Relaxed point defects in Be2B3Cu3Te8 (P2221)

Each is one defect in a periodic cell, named by the atoms that it adds and removes. Nearby atoms may have rearranged, and its site needn't be the most stable one. Unless it was free, the lattice is the bulk crystal's, which may come from another functional.

One interstitial H atom (B24Be16Cu24HTe64, charge +1), loosely relaxed in r2SCAN+rVV10:
129
Lattice="-11.3411 0 0 -5.6706 0 11.2417 0 21.7168 0" pbc="T T T"
Te -10.101 16.204 0.025
Te -4.431 16.202 0.031
Te -10.173 5.425 0.07
Te -7.039 18.907 0.099
Te -1.369 18.904 0.095
Te -7.083 8.184 0.202
Te -1.424 8.177 0.202
Be -11.359 1.388 1.403
Be -5.68 1.391 1.411
Cu -8.459 4.168 1.438
Cu -2.84 4.184 1.402
B -5.672 6.811 1.403
B -8.519 9.522 1.402
B -2.842 9.528 1.41
Cu -11.34 12.186 1.406
Cu -5.674 12.18 1.405
Cu -8.513 14.832 1.401
Cu -2.838 14.833 1.404
B -11.35 17.573 1.399
B -5.68 17.573 1.402
Be -8.522 20.295 1.402
Be -2.847 20.296 1.399
B -11.405 6.838 1.486
Te -9.94 8.183 2.628
Te -4.271 8.185 2.606
Te -9.99 18.896 2.709
Te -4.318 18.9 2.706
Te -7.297 10.853 2.809
Te -1.622 10.863 2.809
Te -12.595 16.208 2.777
Te -6.927 16.202 2.774
Te -7.151 21.71 2.805
Te -1.481 21.709 2.808
Te -10.006 2.815 2.902
Te -4.319 2.801 2.904
Te -12.63 5.497 2.881
Te -6.909 5.513 2.861
Te -9.935 13.534 3.007
Te -4.271 13.536 3.001
Be -8.512 1.408 4.207
Be -2.853 1.398 4.212
B -11.36 4.139 4.234
B -5.673 4.127 4.218
Cu -8.517 6.876 4.219
Cu -2.864 6.898 4.225
Cu -11.34 9.548 4.214
Cu -5.671 9.535 4.215
B -8.512 12.204 4.213
B -2.839 12.217 4.207
B -11.349 14.904 4.212
B -5.679 14.905 4.215
Cu -8.504 17.523 4.217
Cu -2.838 17.523 4.217
Be -11.352 20.298 4.208
Be -5.682 20.298 4.207
Te -12.756 13.533 5.422
Te -7.087 13.528 5.422
Te -12.715 2.79 5.522
Te -7.043 2.804 5.521
Te -9.893 0.002 5.609
Te -10.108 5.509 5.596
Te -4.426 5.492 5.585
Te -9.727 10.863 5.627
Te -4.048 10.867 5.614
Te -10.095 16.202 5.646
Te -4.223 21.707 5.617
Te -4.427 16.203 5.651
Te -12.709 18.908 5.72
Te -7.036 18.91 5.721
Te -12.747 8.189 5.799
Te -7.089 8.184 5.81
Be -11.351 1.398 7.027
Be -5.692 1.387 7.017
Cu -14.187 4.177 7.025
Cu -8.508 4.194 7.028
B -11.359 6.829 7.028
B -5.684 6.8 7
B -14.141 9.546 7
B -8.513 9.517 7.027
Cu -11.346 12.194 7.028
Cu -5.675 12.181 7.025
Cu -14.182 14.83 7.026
Cu -8.509 14.831 7.025
B -11.347 17.572 7.017
B -5.68 17.572 7.022
Be -14.192 20.296 7.023
Be -8.523 20.301 7.016
Te -9.94 8.176 8.236
Te -4.281 8.219 8.171
Te -9.991 18.902 8.326
Te -4.322 18.899 8.33
Te -12.96 10.864 8.434
Te -7.298 10.853 8.433
Te -12.597 16.208 8.394
Te -6.926 16.206 8.399
Te -12.817 21.708 8.425
Te -7.153 21.708 8.427
Te -9.995 2.81 8.529
Te -4.319 2.786 8.519
Te -12.604 5.491 8.465
Te -6.917 5.516 8.469
Te -15.609 13.53 8.626
Te -9.936 13.535 8.628
Be -14.191 1.389 9.833
Be -8.531 1.395 9.827
B -11.352 4.135 9.849
B -5.698 4.105 9.8
Cu -14.193 6.889 9.81
Cu -8.515 6.878 9.837
Cu -11.345 9.528 9.832
Cu -5.676 9.517 9.838
B -14.181 12.212 9.837
B -8.513 12.206 9.836
B -11.35 14.906 9.832
B -5.68 14.9 9.834
Cu -14.179 17.522 9.836
Cu -8.513 17.521 9.837
Be -11.353 20.298 9.83
Be -5.684 20.299 9.83
H -15.66 6.995 10.323
Te -12.753 13.532 11.047
Te -7.086 13.526 11.048
Te -12.712 2.788 11.137
Te -7.048 2.792 11.137
Te -10.1 5.503 11.208
Te -15.401 10.854 11.234
Te -9.727 10.854 11.24
Te -15.565 21.71 11.24
Te -9.893 21.71 11.24

One interstitial H atom (B24Be16Cu24HTe64, charge -1), relaxed in r2SCAN+rVV10:
129
Lattice="-11.3411 0 0 -5.6706 0 11.2417 0 21.7168 0" pbc="T T T"
Te -9.865 0.005 0.001
Te -4.201 0.001 0.013
Te -9.716 10.856 0.007
Te -4.046 10.861 0.008
Te -10.089 16.209 0.039
Te -4.42 16.195 0.021
Te -7.04 18.9 0.114
Te -1.353 18.9 0.104
Te -7.072 8.189 0.196
Te -1.401 8.19 0.206
Be -11.354 1.408 1.377
Be -5.659 1.425 1.398
Cu -8.505 4.204 1.405
Cu -2.836 4.202 1.409
B -11.33 6.83 1.419
B -5.665 6.825 1.406
B -8.494 9.521 1.411
B -2.828 9.522 1.411
Cu -11.339 12.184 1.406
Cu -5.668 12.193 1.406
Cu -8.501 14.835 1.408
Cu -2.832 14.836 1.409
B -11.342 17.578 1.416
B -5.634 17.577 1.398
Be -8.504 20.308 1.418
Be -2.862 20.258 1.422
Te -9.923 8.194 2.621
Te -4.258 8.19 2.616
Te -9.984 18.912 2.725
Te -4.375 18.926 2.705
Te -7.16 0.063 2.78
Te -12.591 5.526 2.848
Te -6.911 5.519 2.841
Te -7.286 10.869 2.814
Te -1.618 10.865 2.816
Te -12.596 16.216 2.791
Te -6.909 16.212 2.774
Te -1.45 21.707 2.782
Te -10.031 2.836 2.877
Te -4.305 2.813 2.913
Te -9.929 13.533 3.009
Te -4.259 13.539 3.014
Be -2.778 1.443 4.172
Be -8.569 1.465 4.159
B -11.348 4.164 4.219
B -5.662 4.157 4.21
Cu -8.495 6.894 4.218
Cu -2.834 6.894 4.22
Cu -11.336 9.54 4.214
Cu -5.668 9.538 4.215
B -8.503 12.21 4.225
B -2.834 12.209 4.222
B -11.34 14.908 4.216
B -5.668 14.918 4.22
Cu -8.505 17.518 4.216
Cu -2.865 17.566 4.184
Be -11.349 20.318 4.228
Be -6.1 20.879 4.797
Te -12.749 13.535 5.428
Te -7.073 13.538 5.427
Te -12.701 2.833 5.525
Te -7.076 2.848 5.462
Te -9.886 0.001 5.629
H -6.892 0.006 5.637
Te -4.015 0.006 5.626
Te -10.089 5.526 5.586
Te -4.406 5.504 5.597
Te -9.715 10.856 5.628
Te -4.046 10.857 5.627
Te -10.094 16.202 5.661
Te -4.415 16.219 5.654
Te -12.702 18.891 5.729
Te -12.741 8.19 5.819
Te -7.065 8.186 5.823
Te -7.08 18.874 5.791
Be -6.095 0.855 6.475
Be -11.346 1.412 7.024
Cu -8.502 4.206 7.031
B -11.341 6.819 7.037
B -5.663 6.809 7.032
B -14.172 9.514 7.032
B -8.5 9.513 7.032
Cu -11.339 12.184 7.028
Cu -5.667 12.186 7.028
Cu -14.184 14.83 7.026
Cu -8.502 14.831 7.029
B -11.357 17.56 7.035
B -5.667 17.573 7.043
Cu -14.204 4.158 7.077
Be -14.125 20.283 7.077
Be -8.577 20.254 7.1
Te -9.932 8.187 8.243
Te -4.26 8.184 8.24
Te -4.308 18.91 8.34
Te -12.959 10.86 8.431
Te -7.286 10.859 8.432
Te -12.596 16.188 8.405
Te -6.909 16.196 8.408
Te -10.043 18.883 8.374
Te -12.793 0.018 8.463
Te -9.976 2.81 8.527
Te -4.371 2.786 8.545
Te -12.59 5.504 8.47
Te -6.905 5.508 8.478
Te -7.18 21.657 8.485
Te -15.601 13.531 8.637
Te -9.925 13.526 8.628
Be -8.507 1.42 9.846
Be -14.197 1.464 9.831
B -11.334 4.147 9.838
B -5.627 4.148 9.847
Cu -14.169 6.89 9.839
Cu -8.493 6.891 9.84
Cu -11.339 9.541 9.84
Cu -5.669 9.535 9.84
B -14.174 12.202 9.842
B -8.5 12.204 9.842
B -11.333 14.894 9.836
Cu -14.173 17.523 9.837
Cu -8.5 17.519 9.834
B -5.667 14.902 9.85
Be -11.363 20.322 9.874
Be -5.665 20.302 9.858
Te -12.751 13.532 11.043
Te -12.692 2.822 11.148
Te -7.033 2.826 11.141
Te -7.079 13.533 11.054
Te -15.761 5.532 11.22
Te -10.088 5.522 11.206

One interstitial H atom (B24Be16Cu24HTe64, atomic moments summing to 0.7 μB), relaxed in r2SCAN+rVV10:
129
Lattice="-11.3411 0 0 -5.6706 0 11.2417 0 21.7168 0" pbc="T T T"
Te -9.683 10.92 0.028
Te -4.056 10.851 0.002
Te -10.091 16.19 0.027
Te -4.419 16.196 0.022
Te -7.036 18.893 0.101
Te -1.366 18.9 0.1
Te -1.459 8.131 0.216
Te -7.061 8.201 0.216
Be -11.366 1.395 1.404
Be -5.693 1.383 1.395
Cu -8.516 4.145 1.408
Cu -2.855 4.162 1.399
B -11.384 6.766 1.418
B -5.681 6.795 1.406
B -8.482 9.546 1.416
B -2.848 9.509 1.412
Cu -11.346 12.204 1.405
Cu -5.671 12.19 1.405
Cu -8.505 14.813 1.404
Cu -2.828 14.831 1.396
B -11.342 17.565 1.398
B -5.674 17.559 1.401
Be -8.523 20.29 1.397
Be -2.847 20.298 1.403
Te -9.94 8.17 2.568
Te -4.274 8.166 2.611
Te -9.989 18.894 2.709
Te -4.318 18.894 2.703
Te -6.945 5.487 2.837
Te -1.607 10.849 2.8
Te -7.275 10.861 2.824
Te -12.592 16.206 2.778
Te -6.926 16.194 2.779
Te -7.159 21.698 2.807
Te -1.484 21.709 2.818
Te -10.01 2.786 2.917
Te -4.333 2.775 2.892
Te -12.617 5.47 2.854
Te -9.927 13.523 3.018
Te -4.256 13.541 2.994
Be -8.532 1.389 4.215
Be -2.859 1.403 4.227
B -11.368 4.116 4.231
B -5.694 4.104 4.189
Cu -8.573 6.849 4.188
Cu -2.854 6.861 4.209
Cu -11.286 9.537 4.192
Cu -5.665 9.523 4.212
B -8.496 12.2 4.226
B -2.83 12.209 4.185
B -11.342 14.897 4.212
B -5.67 14.892 4.217
Cu -8.508 17.518 4.218
Cu -2.842 17.518 4.217
Be -11.353 20.298 4.212
Be -5.682 20.296 4.206
Te -12.751 13.523 5.414
Te -7.073 13.517 5.437
Te -12.738 2.806 5.547
Te -7.055 2.784 5.512
Te -4.445 5.462 5.545
Te -10.131 5.484 5.6
Te -9.698 10.857 5.641
Te -4.041 10.872 5.583
Te -10.095 16.194 5.649
Te -9.899 21.704 5.625
Te -4.227 21.698 5.622
Te -12.721 8.182 5.744
Te -7.122 8.156 5.747
Te -4.422 16.192 5.654
Te -12.704 18.895 5.719
Te -7.034 18.902 5.719
B -5.726 6.768 6.918
B -14.135 9.525 6.922
Be -11.366 1.402 7.03
Be -5.691 1.395 7.02
Cu -8.514 4.182 7.023
B -11.384 6.813 7.025
B -8.479 9.489 7.029
Cu -5.682 12.135 7.038
Cu -11.346 12.175 7.028
Cu -14.174 14.818 7.025
Cu -8.507 14.819 7.025
B -11.34 17.565 7.022
B -5.674 17.566 7.021
Be -14.188 20.289 7.021
Be -8.52 20.295 7.022
Cu -14.186 4.224 7.06
Te -4.275 8.164 8.007
Te -9.946 8.172 8.22
Te -9.988 18.897 8.33
Te -4.32 18.896 8.33
Te -12.969 10.828 8.412
Te -12.586 16.195 8.394
Te -6.924 16.2 8.394
Te -12.824 21.7 8.43
Te -7.158 21.709 8.428
Te -10.024 2.822 8.523
Te -4.327 2.79 8.52
Te -6.925 5.508 8.455
Te -12.672 5.596 8.533
Te -7.217 10.745 8.488
Te -15.61 13.52 8.616
Te -9.907 13.496 8.624
Be -14.201 1.394 9.831
Be -8.552 1.403 9.821
B -5.705 4.101 9.821
B -11.394 4.16 9.833
Cu -8.539 6.863 9.826
Cu -11.336 9.523 9.832
B -14.163 12.213 9.813
B -8.472 12.151 9.823
B -11.322 14.889 9.821
B -5.671 14.894 9.828
Cu -14.178 17.514 9.834
Cu -8.506 17.52 9.834
Be -11.356 20.292 9.831
Be -5.686 20.301 9.832
Cu -14.489 7.131 10.007
Cu -5.404 9.26 10.001
H -15.617 8.191 10.7
Te -12.739 13.533 11.027
Te -7.083 13.522 11.03
Te -12.721 2.783 11.132
Te -7.068 2.775 11.131
Te -15.82 5.421 11.236
Te -10.109 5.486 11.208
Te -15.569 21.705 11.24
Te -9.898 21.697 11.234
